Relaxed structures: amorphous Hf52Ti37Ta11 oxide

A learned potential made each cell by melting and quenching, and DFT then relaxed it at 0 K.

A cell of the glass, with its volume free (Hf17O68Ta4Ti12), relaxed in r2SCAN+rVV10:
101
Lattice="10.5237 0 0 0 10.5237 0 0 0 10.5237" pbc="T T T"
O 7.177 5.038 0.049
O 7.248 2.45 0.082
O 8.7 8.016 0.282
O 2.935 9.686 0.392
O 3.392 2.693 0.515
O 1.31 4.334 0.545
Ti 3.023 7.774 0.503
Ti 10.468 8.522 0.673
O 4.78 7.543 0.93
O 6.03 10.222 0.875
O 10.251 10.478 0.906
Hf 8.917 1.569 0.998
O 4.992 4.635 1.096
O 9.069 4.006 1.161
Ta 8.648 6.041 1.219
Hf 4.189 0.667 1.328
Ta 3.016 4.401 1.334
Ti 6.482 3.547 1.49
O 7.035 6.868 1.929
O 2.541 6.399 2.003
O 10.159 6.993 1.959
Ti 6.04 8.795 1.998
O 5.455 2.124 2.103
O 1.157 8.852 2.172
O 10.404 2.042 2.351
Ti 0.886 0.25 2.499
O 2.501 0.91 2.479
O 7.859 2.46 2.633
O 4.437 9.558 2.758
Ti 9.715 3.642 3.132
O 3.112 3.88 3.124
O 8.524 5.269 3.082
Ti 1.163 6.66 3.121
O 7.3 9.242 3.147
O 6.203 4.268 3.342
O 0.524 4.857 3.385
O 5.318 7.212 3.763
Ta 6.838 6.053 3.856
Ti 6.468 2.252 3.954
O 0.187 0.101 4.194
O 2.12 7.43 4.407
Hf 3.87 8.458 4.466
O 7.42 0.785 4.604
O 4.723 1.744 4.619
O 8.147 7.319 4.729
O 9.481 2.933 4.928
Hf 3.212 3.121 4.937
Hf 7.452 9.227 5.199
O 2.874 10.192 5.227
O 1.502 2.139 5.286
O 6.958 3.069 5.527
O 5.464 9.493 5.464
O 2.004 4.656 5.722
O 6.708 5.573 5.708
Ta 1.173 0.212 5.802
O 9.749 5.438 5.909
O 0.315 8.908 5.952
O 4.451 4.254 6.086
Ti 4.621 0.625 6.21
Hf 8.318 1.615 6.241
Hf 0.294 3.785 6.255
O 4.028 7.44 6.267
Ti 8.357 6.357 6.522
O 8.469 10.181 6.727
O 7.122 7.968 6.915
O 6.121 1.222 7.017
O 10.373 1.487 7.047
O 3.416 1.831 6.996
Hf 3.261 5.708 6.953
Hf 6.225 4.079 7.151
O 4.12 9.884 7.537
Ti 0.513 8.224 7.573
O 1.578 6.709 7.713
O 1.547 9.968 7.718
O 9.362 7.447 7.769
Hf 5.291 8.175 7.764
O 7.787 5.148 7.92
O 7.874 2.615 8.007
O 5.019 5.859 8.111
O 10.468 4.172 8.207
O 2.542 4.295 8.37
O 6.365 9.761 8.601
O 5.331 3.132 8.766
Hf 0 0.707 8.942
Hf 8.112 8.776 8.884
Hf 3.376 2.588 8.951
Ti 3.082 10.045 9.028
Hf 6.5 1.171 9.075
O 3.632 8.164 9.165
O 10.279 9.212 9.173
O 1.907 1.166 9.376
Hf 8.753 3.984 9.425
O 6.561 7.493 9.393
Hf 1.129 5.484 9.451
O 8.391 0.316 9.62
O 4.452 0.821 9.664
O 9.92 2.328 9.973
O 9.677 5.738 10.025
Hf 5.41 6.069 10.148
O 3.25 5.844 10.259
O 1.201 7.45 10.313

A cell of the glass, with its volume free (Hf17O68Ta4Ti12), relaxed in r2SCAN+rVV10:
101
Lattice="10.7052 0 0 0 10.7052 0 0 0 10.7052" pbc="T T T"
O 4.436 9.717 0.209
O 4.397 4.052 0.264
Ti 5.207 5.712 0.39
O 7.447 10.697 0.387
O 3.368 1.609 0.518
O 1.272 3.254 0.89
O 9.076 8.176 0.907
O 3.933 6.778 1.104
O 2.241 8.696 1.075
O 9.069 5.377 1.233
O 9.663 1.756 1.275
Ta 0.3 4.961 1.377
O 0.704 6.827 1.585
Hf 3.148 10.503 1.727
Hf 0.181 8.929 1.807
O 6.759 2.791 1.891
Hf 7.769 6.991 1.896
Hf 7.772 1.12 2.035
Hf 3.112 3.117 1.979
O 6.187 5.545 2.044
O 1.226 0.198 2.162
O 6.421 8.415 2.181
O 2.114 5.053 2.491
Hf 2.614 7.168 2.6
O 3.833 1.317 2.918
O 10.524 3.98 2.919
O 9.451 9.807 2.854
O 3.874 9.073 3.002
O 6.183 0.287 3.136
Hf 0.067 1.739 3.089
O 4.386 3.976 3.24
Ta 6.303 3.999 3.292
O 1.871 2.715 3.545
O 1.207 8.287 3.572
Ti 5.708 9.22 3.606
O 8.801 1.332 3.755
O 8.242 6.901 3.794
O 8.156 4.199 3.857
Ti 4.927 1.28 4.42
Ti 1.434 4.375 4.35
O 2.876 6.392 4.534
O 0.318 0.517 4.741
O 6.121 2.625 4.734
O 0.237 5.717 4.736
O 5.326 7.624 4.715
O 7.373 9.141 4.741
O 6.157 5.351 4.838
Hf 9.162 10.165 4.785
O 10.693 3.103 5.115
Ti 9.354 4.594 5.079
Ti 7.226 7.262 5.277
O 4.929 10.408 5.347
Hf 1.33 7.648 5.484
Ti 4.53 6.188 5.582
O 3.474 1.687 5.683
O 10.164 8.523 5.695
O 2.55 8.998 6.124
O 8.469 5.929 6.159
Ti 0.125 1.609 6.311
O 1.966 4.171 6.251
O 4.596 4.272 6.415
O 9.17 0.729 6.497
O 8.565 3.507 6.482
Hf 6.676 4.29 6.709
Ti 3.343 3.091 6.903
O 5.841 6.513 6.882
Hf 3.529 10.552 6.862
O 7.757 8.12 6.991
O 3.19 6.502 7.071
O 1.373 0.464 7.179
O 0.494 6.56 7.215
Ti 9.502 7.595 7.3
O 6.513 2.479 7.548
Hf 8.392 2.038 7.923
O 10.525 2.537 7.942
Ta 1.978 5.576 8.065
O 3.621 1.647 8.171
O 9.989 9.072 8.323
O 4.89 9.941 8.257
O 6.978 4.984 8.579
Hf 6.733 7.089 8.58
O 2.919 3.98 8.652
O 8.879 6.738 8.881
O 2.33 9.332 8.888
Ta 0.757 10.358 8.878
O 9.445 0.653 9.281
O 7.034 8.946 9.378
O 4.879 6.9 9.516
O 2.053 6.554 9.633
O 8.548 3.067 9.696
O 1.305 1.166 9.802
Ti 4.109 2.428 9.795
Ti 5.747 10.341 9.804
O 5.617 1.472 9.883
Hf 8.57 5.053 9.961
O 10.611 4.603 10.098
Hf 3.324 8.066 10.129
Hf 8.8 9.551 10.14
Hf 10.525 2.416 10.192
O 7.016 6.348 10.644
O 0.124 9.671 10.637

A cell of the glass, with its volume free (Hf17O68Ta4Ti12), relaxed in r2SCAN+rVV10:
101
Lattice="10.7104 0 0 0 10.7104 0 0 0 10.7104" pbc="T T T"
O 3.025 2.311 0.109
Hf 3.956 9.14 0.066
Ti 9.919 1.328 0.191
O 1.837 9.2 0.271
O 4.804 0.232 0.449
O 4.92 4.243 0.6
O 2.332 5.134 0.589
O 8.372 3.65 0.737
Ti 4.285 5.802 1.038
Hf 9.185 5.581 1.096
Hf 1.628 3.127 1.191
O 0.197 6.986 1.153
O 8.332 7.47 1.295
O 6.228 1.971 1.492
O 0.116 4.551 1.489
O 8.828 1.221 1.674
O 0.499 1.545 1.734
O 7.124 9.594 1.712
O 5.561 6.922 1.751
Ti 0.78 8.82 1.779
O 4.113 9.164 2.188
O 9.928 9.723 2.24
Hf 5.655 0.128 2.296
Ta 1.458 5.95 2.36
Hf 7.727 2.87 2.568
O 3.433 6.217 2.697
O 1.691 10.317 2.802
O 8.43 4.962 2.915
O 1.553 7.783 2.983
Ti 8.215 8.611 2.982
Ti 10.258 0.748 3.147
O 1.973 3.967 3.057
O 4.056 1.119 3.334
O 6.043 3.814 3.463
Ta 4.976 7.637 3.454
O 6.936 7.544 3.721
Ti 3.084 10.183 3.825
O 6.603 1.167 3.859
O 0.358 5.641 3.889
O 9.034 1.987 3.988
O 9.57 7.805 4.015
O 5.458 9.563 4.089
O 0.815 1.987 4.394
Ti 5.152 2.286 4.362
O 8.161 9.881 4.426
Hf 9.084 5.926 4.631
O 3.345 8.406 4.642
Ti 0.883 3.92 4.665
O 0.105 10.324 4.773
O 4.89 6.446 5.004
O 4.19 3.722 5.093
Ti 6.007 4.846 5.139
O 9.77 4.151 5.239
O 2.627 0.245 5.495
O 6.89 3.069 5.575
O 7.423 5.706 5.661
Hf 9.566 9.009 5.749
Hf 6.524 10.373 5.68
O 1.89 4.839 5.835
Ti 0.873 0.927 5.934
O 5.118 1.281 6.043
Hf 8.919 2.493 6.06
O 9.721 6.958 6.44
Ti 3.635 8.065 6.443
O 9.747 0.687 6.624
O 0.289 2.732 6.725
Ta 3.489 4.456 6.781
O 4.888 9.472 6.756
O 7.848 9.314 6.866
O 2.939 2.571 7.039
O 7.443 1.056 7.121
O 5.408 4.523 7.081
O 2.29 8.913 7.124
Hf 3.623 0.454 7.384
Hf 6.22 2.647 7.517
O 3.328 6.404 7.491
O 8.235 3.598 7.656
O 10.362 9.238 7.655
O 1.535 0.75 7.915
Hf 8.788 10.524 8.33
Hf 1.317 2.995 8.401
Hf 9.943 6.711 8.402
O 4.859 1.548 8.625
O 0.566 5.016 8.564
O 2.993 4.214 8.722
Hf 1.265 9.578 8.95
O 0.939 7.515 9.094
O 3.316 9.989 9.087
Hf 2.29 6.024 9.323
O 8.677 8.071 9.301
O 8.925 1.837 9.389
O 6.495 3.258 9.478
Ti 8.263 3.617 9.52
O 8.893 5.451 9.729
O 7.57 10.413 9.919
O 10.376 10.523 9.939
O 5.75 8.366 10.083
O 0.454 2.676 10.197
O 3.627 7.069 10.432
Hf 4.976 2.263 10.601
Ta 7.449 8.69 10.629

A cell of the glass, with its volume free (Hf18O67Ta2Ti13), relaxed in r2SCAN+rVV10:
100
Lattice="10.6494 0 0 0 10.6494 0 0 0 10.6494" pbc="T T T"
Ti 5.103 1.6 0.117
Hf 3.368 8.704 0.072
O 1.147 10.009 0.069
O 6.545 2.824 0.211
O 9.52 4.316 0.203
Ti 2.242 5.008 0.316
O 6.268 0.147 0.359
Hf 2.027 1.33 0.352
Hf 6.597 7.876 0.442
O 8.49 6.901 0.601
O 6.105 5.96 0.803
O 3.737 1.981 1.186
O 9.81 9.158 1.266
O 4.832 8.337 1.417
O 0.821 5.389 1.514
O 9.01 2.317 1.564
O 3.298 4.869 1.724
Hf 8.208 0.227 1.846
O 2.438 8.823 1.962
O 7.485 8.829 2.039
O 1.101 0.866 2.066
Hf 9.832 4.095 2.197
Ti 0.779 9.621 2.22
Ti 8.961 7.65 2.285
O 8.598 5.6 2.61
O 6.447 4.06 2.825
O 6.894 1.135 2.958
O 0.904 3.269 3.057
O 9.616 0.135 3.24
Hf 1.976 5.016 3.211
O 10.634 7.908 3.192
Hf 4.104 8.206 3.301
Ti 6.877 5.637 3.58
O 5.5 6.824 3.611
O 2.588 6.906 3.795
Hf 0.28 1.474 3.928
O 4.165 10.106 3.897
Hf 7.042 2.674 4.121
O 9.244 3.046 4.139
O 8.328 7.389 4.115
O 1.331 10.167 4.129
O 0.135 5.452 4.256
O 2.323 1.804 4.657
Ti 2.892 0.003 5.003
O 3.054 4.69 4.978
Ta 10.002 7.207 4.963
O 5.193 2.662 5.091
O 7.188 4.723 5.13
Ti 3.438 2.965 5.537
Ti 9.843 4.254 5.601
Ti 2.851 6.681 5.662
O 3.853 8.219 5.682
O 9.907 8.901 5.748
O 7.475 1.507 5.902
O 10.308 1.127 5.965
O 9.216 5.953 6.191
O 4.006 0.954 6.438
O 0.652 3.63 6.386
O 1.211 7.004 6.35
O 6.326 6.944 6.526
O 1.96 10.27 6.663
Ti 0.092 10.039 6.798
O 8.645 3.577 6.854
Hf 5.809 1.788 6.999
Ti 8.951 1.711 7.173
Hf 7.257 5.319 7.202
O 3.125 3.276 7.318
O 5.712 3.782 7.404
O 3.59 6.323 7.355
Hf 5.045 7.936 7.548
O 5.763 9.925 7.5
O 9.323 10.565 8.001
Hf 3.266 0.124 8.204
O 0.484 8.871 8.2
Ti 4.176 4.677 8.262
O 7.438 1.622 8.449
Hf 1.175 3.369 8.374
O 8.247 6.668 8.406
Hf 1.446 7.028 8.535
O 0.075 5.313 8.568
O 3.075 8.711 8.552
O 9.973 2.478 8.704
O 1.864 1.399 8.834
O 5.607 5.851 8.78
O 4.955 1.357 8.872
O 2.36 4.978 8.923
Hf 6.918 10.364 9.137
O 7.714 4.442 9.281
O 5.375 8.5 9.595
Ta 9.292 5.941 9.722
O 7.975 8.851 9.775
Hf 10.002 9.461 9.824
O 10.592 7.394 9.944
O 4.364 3.963 9.965
Hf 8.545 2.615 10.197
O 3.57 0.035 10.33
Ti 6.078 4.646 10.296
O 2.504 6.894 10.372
O 8.8 0.526 10.467
O 1.47 3.264 10.56

A cell of the glass, with its volume free (Hf17O68Ta4Ti12), relaxed in r2SCAN+rVV10:
101
Lattice="10.5829 0 0 0 10.5829 0 0 0 10.5829" pbc="T T T"
Hf 10.495 5.442 0.071
O 6.115 1.253 0.237
O 10.427 3.31 0.156
Hf 3.574 4.287 0.283
O 7.739 7.171 0.314
O 5.531 9.058 0.368
O 9.228 0.864 0.588
O 2.57 2.558 0.578
Hf 1.591 8.691 0.743
O 5.335 5.398 0.798
Hf 8.567 2.889 0.891
Ti 6.061 7.241 0.856
O 1.978 5.3 0.955
O 8.825 4.879 1.264
O 3.301 9.636 1.61
Hf 5.274 0.094 1.737
O 1.319 0.928 1.793
O 0.013 9.426 1.947
O 10.545 6.411 1.95
O 6.837 3.38 2.074
O 7.6 8.996 2.159
Ta 8.788 10.431 2.151
O 3.922 3.96 2.273
O 2.246 7.471 2.384
Ti 2.515 2.286 2.45
O 5.004 7.378 2.542
Ti 5.678 4.633 2.591
O 7.064 0.809 2.703
O 4.044 1.41 2.654
O 9.198 2.082 2.738
O 7.045 6.138 2.759
O 1.14 3.787 2.884
Ta 1.767 5.646 2.952
Ta 9.004 5.937 3.018
Ti 3.624 8.616 3.127
Ti 0.885 10.514 3.398
O 5.22 9.584 3.506
O 8.927 4.325 3.909
Hf 6.58 7.997 3.887
Hf 7.465 2.397 3.95
O 9.561 10.369 3.961
O 1.193 1.601 4.101
Ti 10.474 2.953 4.248
O 3.117 5.394 4.242
O 8.65 7.515 4.208
O 2.396 9.937 4.164
O 0.386 6.09 4.299
O 5.901 3.819 4.377
O 3.244 7.845 4.83
O 0.45 8.57 5.23
O 9.038 2.186 5.297
O 5.744 6.887 5.255
O 6.358 1.407 5.406
O 7.198 9.433 5.409
Ti 9.057 9.192 5.468
O 0.708 3.663 5.601
Hf 3.989 6.31 5.843
Ta 0.175 6.846 6.107
Hf 5.347 3.078 6.229
Hf 2.468 9.126 6.166
O 9.374 5.584 6.338
O 3.244 2.869 6.571
O 4.243 10.168 6.61
O 9.466 10.519 6.638
O 1.828 5.865 6.714
Ti 6.15 10.486 6.725
O 4.863 4.89 7.024
O 9.254 7.996 6.971
O 1.633 0.07 7.125
O 7.292 3.38 7.071
Hf 8.889 1.816 7.327
Hf 1.452 3.844 7.411
O 3.617 7.698 7.457
O 1.136 8.058 7.58
O 5.202 1.643 7.678
Ti 8.558 4.761 7.713
Hf 3.184 1.152 7.809
O 9.982 3.499 7.789
O 7.014 5.851 7.939
O 6.352 9.006 7.931
O 7.32 0.766 8.043
Hf 10.441 9.693 8.332
O 10.152 1.097 8.742
O 1.883 2.364 8.773
Ti 5.41 5.298 8.762
Ti 2.111 6.802 8.795
Hf 7.789 7.588 8.918
O 1.175 5.125 9
O 9.181 5.895 9.102
Hf 4.611 8.885 9.075
O 3.589 5.549 9.18
Ti 6.357 2.007 9.256
O 3.873 0.107 9.352
O 8.965 9.072 9.396
O 7.889 2.962 9.548
O 5.18 3.583 9.491
O 5.67 7.084 9.517
O 3.03 7.97 9.979
O 1.119 10.103 9.952
O 0.712 7.318 10.101
Hf 0.784 1.538 10.381

A cell of the glass, with its volume free (Hf17O68Ta4Ti12), relaxed in r2SCAN+rVV10:
101
Lattice="10.6633 0 0 0 10.6633 0 0 0 10.6633" pbc="T T T"
Ta 9.96 10.471 0.026
O 2.372 8.114 0.054
Ta 8.363 3.001 0.294
O 4.382 3.118 0.383
O 8.011 7.227 0.416
Hf 0.695 4.595 0.484
O 3.327 0.919 0.883
O 9.527 1.384 1.001
Hf 0.59 7.784 0.975
O 0.802 10.041 1.092
Hf 3.93 7.259 1.298
Hf 5.124 10.415 1.4
O 1.817 3.315 1.52
O 2.091 6.067 1.452
O 9.624 3.886 1.639
Ti 7.677 8.167 1.915
O 9.537 8.906 1.888
Ti 3.324 2.486 1.976
O 7.567 2.538 2.017
O 10.508 6.098 2.049
O 6.857 9.747 2.032
O 5.905 7.222 2.153
O 3.936 9.134 2.404
O 5.196 1.447 2.525
Ti 9.658 2.123 2.916
O 4.377 3.922 2.895
O 0.551 1.381 3.007
Ti 6.034 3.023 3.049
O 1.284 8.163 2.999
Hf 9.008 5.25 3.148
O 7.018 4.789 3.2
Hf 0.163 10.027 3.21
O 3.658 6.703 3.281
Hf 1.611 6.199 3.508
O 8.971 0.543 3.586
O 8.084 7.182 3.554
O 2.935 2.049 3.881
Hf 6.011 6.421 3.992
O 9.619 3.619 4.167
Hf 3.308 8.638 4.244
O 1.926 10.177 4.261
O 1.736 4.434 4.506
O 10.25 6.076 4.657
O 5.81 2.938 4.837
Hf 3.674 3.723 4.955
O 10.013 9.25 4.97
O 5.134 7.918 5.165
Ti 2.831 0.79 5.252
O 4.835 5.346 5.267
O 2.44 7.172 5.399
O 4.121 10.174 5.441
O 6.649 0.576 5.486
Hf 8.634 0.131 5.561
Hf 9.077 7.563 5.608
O 7.437 6.148 5.768
O 7.618 8.914 5.779
Hf 0.079 4.278 5.884
O 9.696 1.772 6.029
O 3.897 2.145 6.257
Ti 5.82 1.933 6.494
Hf 5.806 9.414 6.5
O 1.631 0.717 6.631
Hf 3.876 6.465 6.745
O 2.96 4.569 6.795
O 9.011 4.223 6.961
O 0.517 5.886 7.101
Ti 7.296 5.054 7.25
O 6.947 3.028 7.406
O 0.657 3.128 7.456
O 9.627 7.877 7.547
O 8.302 0.451 7.602
O 4.5 8.246 7.63
O 5.575 0.49 7.726
Hf 9.303 2.344 7.903
O 5.407 5.331 7.999
O 1.496 9.005 8.135
Ti 2.347 3.471 8.215
Ti 1.623 0.185 8.306
O 6.867 9.01 8.325
O 2.659 6.823 8.416
Ta 0.752 7.194 8.39
O 7.872 6.105 8.526
O 4.339 3.009 8.651
Ti 7.016 0.149 8.972
O 3.362 10.419 9.031
O 10.553 0.632 9.068
O 2.212 1.812 9.162
Hf 8.326 7.933 9.238
Ti 3.511 8.593 9.236
O 7.988 1.781 9.564
O 2.059 4.429 9.624
O 9.861 3.559 9.843
Ta 5.177 4.434 9.757
Ti 3.967 1.526 9.868
O 10.275 8.584 9.911
O 0.264 6.313 10.038
O 8.155 9.878 10.246
O 5.654 0.677 10.284
O 6.931 4.168 10.402
O 4.536 5.907 10.607
O 4.776 8.719 10.579
